Relaxed structures from a DFT study of atomic Mo adsorbed on Mo(110) precovered with 23.2 B per nm²

They can include metastable forms and reference structures, such as a clean host or a free molecule. Learned potentials proposed many of the starting structures, and made any amorphous part.

A slab (B26Mo65), relaxed in rev-vdW-DF2 with the first 32 atoms held:
91
Lattice="10.9074 0 0 -3.6358 10.2836 0 0 0 22.5" pbc="T T F"
Mo 0 0 6
Mo 2.727 0 6
Mo 5.454 0 6
Mo 8.181 0 6
Mo -0.909 2.571 6
Mo 1.818 2.571 6
Mo 4.545 2.571 6
Mo 7.272 2.571 6
Mo -1.818 5.142 6
Mo 0.909 5.142 6
Mo 3.636 5.142 6
Mo 6.363 5.142 6
Mo -2.727 7.713 6
Mo 0 7.713 6
Mo 2.727 7.713 6
Mo 5.454 7.713 6
Mo 0.909 1.285 8.226
Mo 3.636 1.285 8.226
Mo 6.363 1.285 8.226
Mo 9.089 1.285 8.226
Mo 0 3.856 8.226
Mo 2.727 3.856 8.226
Mo 5.454 3.856 8.226
Mo 8.181 3.856 8.226
Mo -0.909 6.427 8.226
Mo 1.818 6.427 8.226
Mo 4.545 6.427 8.226
Mo 7.272 6.427 8.226
Mo -1.818 8.998 8.226
Mo 0.909 8.998 8.226
Mo 3.636 8.998 8.226
Mo 6.363 8.998 8.226
Mo 4.554 2.59 10.318
Mo 6.348 5.126 10.318
Mo -2.712 7.728 10.317
Mo -0.919 10.264 10.317
Mo 10.89 0.012 10.527
Mo 1.756 2.601 10.469
Mo 7.289 2.559 10.527
Mo -1.769 5.094 10.469
Mo 3.585 5.178 10.469
Mo 0.051 7.677 10.469
Mo 5.405 7.761 10.469
Mo 1.879 10.254 10.469
Mo 8.187 0.008 10.602
Mo 9.992 2.562 10.602
Mo 0.897 5.126 10.552
Mo 2.738 7.729 10.552
Mo 3.636 1.285 12.281
Mo 7.272 6.428 12.281
Mo 5.33 3.944 12.488
Mo -1.694 8.911 12.488
Mo 1.818 6.427 12.749
Mo 1.016 1.208 12.836
Mo 6.255 1.363 12.836
Mo 2.792 3.733 12.812
Mo 8.071 3.932 12.836
Mo -1.047 6.447 12.812
Mo 4.683 6.407 12.812
Mo 6.472 8.923 12.836
Mo 0.845 9.122 12.812
Mo 9.089 1.285 12.95
Mo -0.027 3.818 12.899
Mo 3.663 9.036 12.899
B 2.708 0.107 14.068
B 4.563 2.464 14.068
B 6.47 5.16 14.068
B 8.074 7.694 14.068
B 6.299 3.259 14.334
B 3.138 5.493 14.333
B 0.497 7.361 14.332
B -2.663 9.596 14.334
B 4.374 0.71 14.405
B 2.897 1.861 14.406
B 8.061 5.923 14.405
B 6.483 6.931 14.405
B 10.513 0.279 14.542
B 7.666 2.292 14.542
B 1.419 2.821 14.544
B -1.45 4.849 14.544
B 5.085 8.005 14.544
B 2.217 10.034 14.544
B 7.478 0.482 14.592
B -0.206 2.089 14.592
B 9.31 3.073 14.592
B 1.627 4.598 14.554
B 0.157 5.638 14.554
B 3.479 7.216 14.553
B 2.008 8.256 14.553
B 5.233 9.782 14.592
Mo 1.818 6.428 15.733

A slab (B26Mo65), relaxed in rev-vdW-DF2 with the first 32 atoms held:
91
Lattice="10.9074 0 0 -3.6358 10.2836 0 0 0 22.5" pbc="T T F"
Mo 0 0 6
Mo 2.727 0 6
Mo 5.454 0 6
Mo 8.181 0 6
Mo -0.909 2.571 6
Mo 1.818 2.571 6
Mo 4.545 2.571 6
Mo 7.272 2.571 6
Mo -1.818 5.142 6
Mo 0.909 5.142 6
Mo 3.636 5.142 6
Mo 6.363 5.142 6
Mo -2.727 7.713 6
Mo 0 7.713 6
Mo 2.727 7.713 6
Mo 5.454 7.713 6
Mo 0.909 1.285 8.226
Mo 3.636 1.285 8.226
Mo 6.363 1.285 8.226
Mo 9.089 1.285 8.226
Mo 0 3.856 8.226
Mo 2.727 3.856 8.226
Mo 5.454 3.856 8.226
Mo 8.181 3.856 8.226
Mo -0.909 6.427 8.226
Mo 1.818 6.427 8.226
Mo 4.545 6.427 8.226
Mo 7.272 6.427 8.226
Mo -1.818 8.998 8.226
Mo 0.909 8.998 8.226
Mo 3.636 8.998 8.226
Mo 6.363 8.998 8.226
Mo 4.552 2.585 10.32
Mo 6.352 5.131 10.32
Mo -2.705 7.721 10.309
Mo -0.91 10.261 10.309
Mo 10.867 0.029 10.497
Mo 1.759 2.602 10.472
Mo 7.298 2.552 10.521
Mo -1.759 5.095 10.474
Mo 0.896 5.122 10.549
Mo 3.586 5.178 10.474
Mo 0.053 7.675 10.5
Mo 2.741 7.732 10.548
Mo 5.405 7.758 10.472
Mo 1.882 10.244 10.474
Mo 8.184 0.012 10.592
Mo 9.988 2.564 10.592
Mo 3.645 1.251 12.289
Mo 7.307 6.43 12.29
Mo -1.776 8.969 12.398
Mo 5.336 3.94 12.475
Mo 1.817 6.428 12.717
Mo 1.008 1.204 12.802
Mo 6.258 1.37 12.815
Mo 2.791 3.719 12.818
Mo 8.067 3.927 12.814
Mo 4.695 6.413 12.819
Mo 6.472 8.932 12.802
Mo -0.012 3.837 12.909
Mo -1.045 6.496 12.919
Mo 3.65 9.016 12.909
Mo 0.799 9.104 12.919
Mo 9.103 1.276 12.952
B 2.719 0.109 14.133
B 4.585 2.484 14.056
B 6.459 5.133 14.056
B 8.075 7.684 14.134
B 6.306 3.254 14.322
B 3.136 5.495 14.277
B 4.441 0.757 14.392
B 2.915 1.887 14.386
B 8.039 5.844 14.392
B 6.464 6.907 14.385
B 0.618 7.276 14.38
B -2.69 9.615 14.37
B 10.487 0.297 14.523
B 7.673 2.287 14.532
B 1.427 2.824 14.513
B 1.644 4.652 14.539
B -1.432 4.84 14.547
B 3.433 7.183 14.54
B 5.084 7.997 14.513
B 2.231 10.02 14.547
B 7.478 0.481 14.583
B -0.197 2.095 14.572
B 9.31 3.073 14.583
B 0.239 5.577 14.577
B 2.093 8.199 14.577
B 5.23 9.771 14.573
Mo -0.991 8.414 15.045
